Relaxed structures: P42/mnm IrO2(100) on P42/mnm MgTa2O6(100)

6 cells of IrO2(100) on 2 of MgTa2O6(100), with [010] along [001]; the film is strained by +2.6% and −0.7% in the plane and −1.7% along its normal. The learned potential PET-MAD placed the film on the substrate, for up to three pairs of terminations. DFT then relaxed up to 6 Å on each side of the interface, with the rest of the substrate held and the rest of the film rigid, and the same atoms of each slab alone.

The interface (36 Ir, 16 Mg, 168 O and 32 Ta atoms), relaxed in r2SCAN+rVV10:
252
Lattice="0 9.1756 0 -9.4115 0 0 0 0 46.08" pbc="T T F"
O -6.583 2.908 6.788
O -1.877 2.908 6.788
O -6.588 6.266 6.785
O -1.882 6.266 6.785
O -6.279 0 6.921
O -1.573 0 6.921
Mg -7.057 4.588 7.763
Mg -2.352 4.588 7.763
Ta -6.952 1.528 7.893
Ta -2.246 1.528 7.893
Ta -6.952 7.645 7.891
Ta -2.247 7.645 7.891
O -8.205 9.173 8.508
O -3.499 9.173 8.508
O -8.175 2.949 8.747
O -3.469 2.949 8.747
O -8.171 6.227 8.752
O -3.465 6.227 8.752
O -5.72 1.589 9.302
O -1.014 1.589 9.302
O -5.669 4.588 9.334
O -0.963 4.588 9.334
O -5.719 7.586 9.3
O -1.013 7.586 9.3
Mg -9.374 -0.001 10.178
Mg -4.668 -0.001 10.178
Ta -9.398 3.071 10.21
Ta -4.692 3.071 10.21
Ta -9.397 6.106 10.211
Ta -4.691 6.106 10.211
O -8.469 1.605 11.143
O -3.764 1.605 11.143
O -8.511 4.588 11.099
O -3.806 4.588 11.099
O -8.471 7.571 11.145
O -3.765 7.571 11.145
O -6.128 2.977 11.618
O -1.422 2.977 11.618
O -6.129 6.199 11.618
O -1.423 6.199 11.618
O -6.168 0 11.667
O -1.462 0 11.667
Ta -7.059 1.539 12.563
Ta -2.353 1.539 12.563
Mg -7.059 4.588 12.563
Mg -2.353 4.588 12.563
Ta -7.059 7.637 12.563
Ta -2.353 7.637 12.563
O -7.955 0 13.46
O -3.25 0 13.46
O -8.009 2.984 13.514
O -3.303 2.984 13.514
O -8.009 6.192 13.514
O -3.303 6.192 13.514
O -5.656 1.604 13.966
O -0.95 1.604 13.966
O -5.603 4.588 14.019
O -0.897 4.588 14.019
O -5.656 7.571 13.966
O -0.95 7.571 13.966
Mg -4.706 0 14.916
Mg 0 0 14.916
Ta -4.706 3.049 14.916
Ta 0 3.049 14.916
Ta -4.706 6.127 14.916
Ta 0 6.127 14.916
O -8.515 4.588 15.813
O -3.809 4.588 15.813
O -8.461 1.604 15.866
O -3.756 1.604 15.866
O -8.461 7.571 15.866
O -3.756 7.571 15.866
O -6.108 2.984 16.319
O -1.403 2.984 16.319
O -6.108 6.192 16.319
O -1.403 6.192 16.319
O -6.162 0 16.372
O -1.456 0 16.372
Ta -7.059 1.539 17.269
Ta -2.353 1.539 17.269
Mg -7.059 4.588 17.269
Mg -2.353 4.588 17.269
Ta -7.059 7.637 17.269
Ta -2.353 7.637 17.269
O -7.955 0 18.166
O -3.25 0 18.166
O -8.009 2.984 18.219
O -3.303 2.984 18.219
O -8.009 6.192 18.219
O -3.303 6.192 18.219
O -5.656 1.604 18.672
O -0.95 1.604 18.672
O -5.603 4.588 18.725
O -0.897 4.588 18.725
O -5.656 7.571 18.672
O -0.95 7.571 18.672
Mg -4.706 0 19.622
Mg 0 0 19.622
Ta -4.706 3.049 19.622
Ta 0 3.049 19.622
Ta -4.706 6.127 19.622
Ta 0 6.127 19.622
O -8.406 1.567 20.484
O -8.483 4.593 20.452
O -3.816 4.591 20.54
O -8.451 7.603 20.492
O -3.696 1.617 20.55
O -3.73 7.555 20.561
O -6.116 6.204 21.041
O -6.157 9.13 21.047
O -6.039 2.962 21.09
O -1.308 2.989 21.11
O -1.366 6.194 21.124
O -1.396 9.144 21.13
Ta -7.031 1.44 21.886
Mg -7.126 4.593 21.873
Ta -2.29 1.448 21.988
Ta -7.131 7.597 21.959
Mg -2.383 4.579 22.067
Ta -2.415 7.603 22.092
O -8.101 2.943 22.639
O -8.232 6.275 22.75
O -8.005 0.024 22.874
O -3.247 0.021 22.879
O -3.343 2.886 22.868
O -3.54 6.378 22.962
O -5.906 4.616 23.405
O -5.775 1.491 23.451
O -0.995 1.595 23.545
O -5.909 7.564 23.501
O -1.071 7.557 23.634
O -1.121 4.598 23.712
Ta -4.841 3.166 24.013
Ta -9.247 3.155 24.085
Ta -9.322 6.123 24.411
Ta -4.95 6.103 24.467
Mg -0.02 9.164 24.506
O -8.152 4.646 24.574
O -3.784 4.653 24.66
Mg -5.498 9.096 24.788
O -8.395 2.262 25.445
O -8.387 7.465 25.435
O -4.505 7.535 25.691
O -5.108 2.743 25.766
O -6.254 5.618 26.036
O -3.37 0.795 26.325
O -0.287 5.42 26.306
O -6.47 0.54 26.409
O -0.331 0.473 26.454
O -3.243 5.319 26.729
Ir -8.004 6.267 27.114
Ir -8.113 1.439 27.178
Ir -4.949 1.538 27.247
Ir -1.842 1.481 27.279
Ir -4.8 6.272 27.255
Ir -1.74 6.232 27.396
O -6.549 2.431 28.02
O -0.225 2.411 28
O -6.442 7.144 27.983
O -3.383 2.472 28.055
O -0.121 7.107 28.061
O -3.288 7.107 28.224
O -1.729 4.669 28.532
O -7.994 4.773 28.479
O -4.927 4.773 28.572
O -8.001 0.192 28.66
O -4.878 0.184 28.652
O -1.744 0.186 28.675
Ir -6.479 3.862 29.372
Ir -3.342 3.867 29.407
Ir -0.162 3.851 29.366
Ir -6.444 8.453 29.438
Ir -3.317 8.498 29.519
Ir -0.142 8.467 29.459
O -8.027 2.991 30.255
O -4.908 2.999 30.27
O -1.744 2.994 30.262
O -8.003 7.576 30.29
O -4.886 7.594 30.313
O -1.725 7.603 30.319
O -0.169 5.29 30.733
O -6.445 0.699 30.801
O -3.314 0.75 30.812
O -0.177 0.718 30.799
O -6.451 5.282 30.75
O -3.309 5.293 30.76
Ir -8.018 1.587 31.634
Ir -4.885 1.594 31.643
Ir -1.741 1.594 31.643
Ir -8.016 6.155 31.625
Ir -4.88 6.157 31.631
Ir -1.738 6.157 31.629
O -6.448 2.451 32.491
O -3.311 2.451 32.491
O -0.174 2.451 32.491
O -6.448 7.038 32.491
O -3.311 7.038 32.491
O -0.174 7.038 32.491
O -8.016 0.159 32.976
O -4.879 0.159 32.976
O -1.741 0.159 32.976
O -8.016 4.747 32.976
O -4.879 4.747 32.976
O -1.741 4.747 32.976
Ir -6.447 3.877 33.831
Ir -3.31 3.877 33.831
Ir -0.173 3.877 33.831
Ir -6.447 8.465 33.831
Ir -3.31 8.465 33.831
Ir -0.173 8.465 33.831
O -8.017 3.018 34.719
O -4.88 3.018 34.719
O -1.743 3.018 34.719
O -8.017 7.606 34.719
O -4.88 7.606 34.719
O -1.743 7.606 34.719
O -6.448 0.73 35.157
O -3.311 0.73 35.157
O -0.174 0.73 35.157
O -6.448 5.318 35.157
O -3.311 5.318 35.157
O -0.174 5.318 35.157
Ir -8.016 1.587 36.045
Ir -4.879 1.587 36.045
Ir -1.742 1.587 36.045
Ir -8.016 6.175 36.045
Ir -4.879 6.175 36.045
Ir -1.742 6.175 36.045
O -6.448 2.414 36.962
O -3.311 2.414 36.962
O -0.174 2.414 36.962
O -6.448 7.001 36.962
O -3.311 7.001 36.962
O -0.174 7.001 36.962
O -8.02 0.168 37.375
O -4.882 0.168 37.375
O -1.745 0.168 37.375
O -8.02 4.756 37.375
O -4.882 4.756 37.375
O -1.745 4.756 37.375
Ir -6.451 3.845 38.237
Ir -3.314 3.845 38.237
Ir -0.177 3.845 38.237
Ir -6.451 8.433 38.237
Ir -3.314 8.433 38.237
Ir -0.177 8.433 38.237
O -8.018 3.335 39.263
O -4.881 3.335 39.263
O -1.744 3.335 39.263
O -8.018 7.923 39.263
O -4.881 7.923 39.263
O -1.744 7.923 39.263

The strained slab of P42/mnm IrO2(100) alone (36 Ir and 72 O atoms), relaxed in r2SCAN+rVV10:
108
Lattice="0 9.1756 0 -9.4115 0 0 0 0 26.88" pbc="T T F"
O -6.463 0.858 7.017
O -3.326 0.858 7.017
O -0.189 0.858 7.017
O -6.463 5.446 7.017
O -3.326 5.446 7.016
O -0.189 5.446 7.017
Ir -8.032 1.546 7.949
Ir -4.895 1.546 7.949
Ir -1.758 1.546 7.949
Ir -8.032 6.134 7.949
Ir -4.894 6.134 7.949
Ir -1.758 6.134 7.949
O -6.463 2.467 8.778
O -3.326 2.467 8.777
O -0.189 2.467 8.777
O -6.463 7.055 8.777
O -3.326 7.055 8.778
O -0.189 7.055 8.777
O -8.032 0.128 9.25
O -4.895 0.128 9.25
O -1.757 0.127 9.25
O -8.031 4.715 9.25
O -4.894 4.715 9.25
O -1.757 4.715 9.25
Ir -6.463 3.863 10.134
Ir -3.326 3.863 10.134
Ir -0.188 3.863 10.134
Ir -6.463 8.45 10.134
Ir -3.326 8.45 10.134
Ir -0.189 8.45 10.134
O -8.031 3.004 11.01
O -4.894 3.004 11.01
O -1.757 3.004 11.01
O -8.032 7.592 11.01
O -4.895 7.592 11.01
O -1.758 7.592 11.01
O -6.463 0.721 11.469
O -3.326 0.721 11.469
O -0.188 0.721 11.469
O -6.463 5.309 11.469
O -3.325 5.309 11.469
O -0.189 5.309 11.469
Ir -8.031 1.577 12.345
Ir -4.894 1.577 12.345
Ir -1.757 1.577 12.345
Ir -8.031 6.164 12.345
Ir -4.894 6.164 12.345
Ir -1.757 6.164 12.345
O -6.463 2.446 13.201
O -3.326 2.446 13.201
O -0.189 2.446 13.201
O -6.463 7.034 13.201
O -3.326 7.034 13.201
O -0.189 7.034 13.201
O -8.03 0.154 13.686
O -4.893 0.154 13.686
O -1.756 0.154 13.686
O -8.03 4.742 13.686
O -4.893 4.742 13.686
O -1.756 4.742 13.686
Ir -6.462 3.872 14.542
Ir -3.325 3.872 14.542
Ir -0.188 3.872 14.542
Ir -6.462 8.46 14.542
Ir -3.325 8.46 14.542
Ir -0.188 8.46 14.542
O -8.032 3.014 15.43
O -4.895 3.014 15.43
O -1.758 3.014 15.43
O -8.032 7.601 15.43
O -4.895 7.601 15.43
O -1.758 7.601 15.43
O -6.463 0.725 15.867
O -3.326 0.725 15.867
O -0.189 0.725 15.867
O -6.463 5.313 15.867
O -3.326 5.313 15.867
O -0.189 5.313 15.867
Ir -8.031 1.582 16.756
Ir -4.894 1.582 16.756
Ir -1.756 1.582 16.756
Ir -8.031 6.17 16.756
Ir -4.894 6.17 16.756
Ir -1.756 6.17 16.756
O -6.463 2.409 17.672
O -3.326 2.409 17.672
O -0.189 2.409 17.672
O -6.463 6.997 17.672
O -3.326 6.997 17.672
O -0.189 6.997 17.672
O -8.034 0.163 18.085
O -4.897 0.163 18.085
O -1.76 0.163 18.085
O -8.034 4.751 18.085
O -4.897 4.751 18.085
O -1.76 4.751 18.085
Ir -6.465 3.84 18.948
Ir -3.328 3.84 18.948
Ir -0.191 3.84 18.948
Ir -6.465 8.428 18.948
Ir -3.328 8.428 18.948
Ir -0.191 8.428 18.948
O -8.033 3.33 19.973
O -4.895 3.33 19.973
O -1.758 3.33 19.973
O -8.033 7.918 19.973
O -4.895 7.918 19.973
O -1.758 7.918 19.973
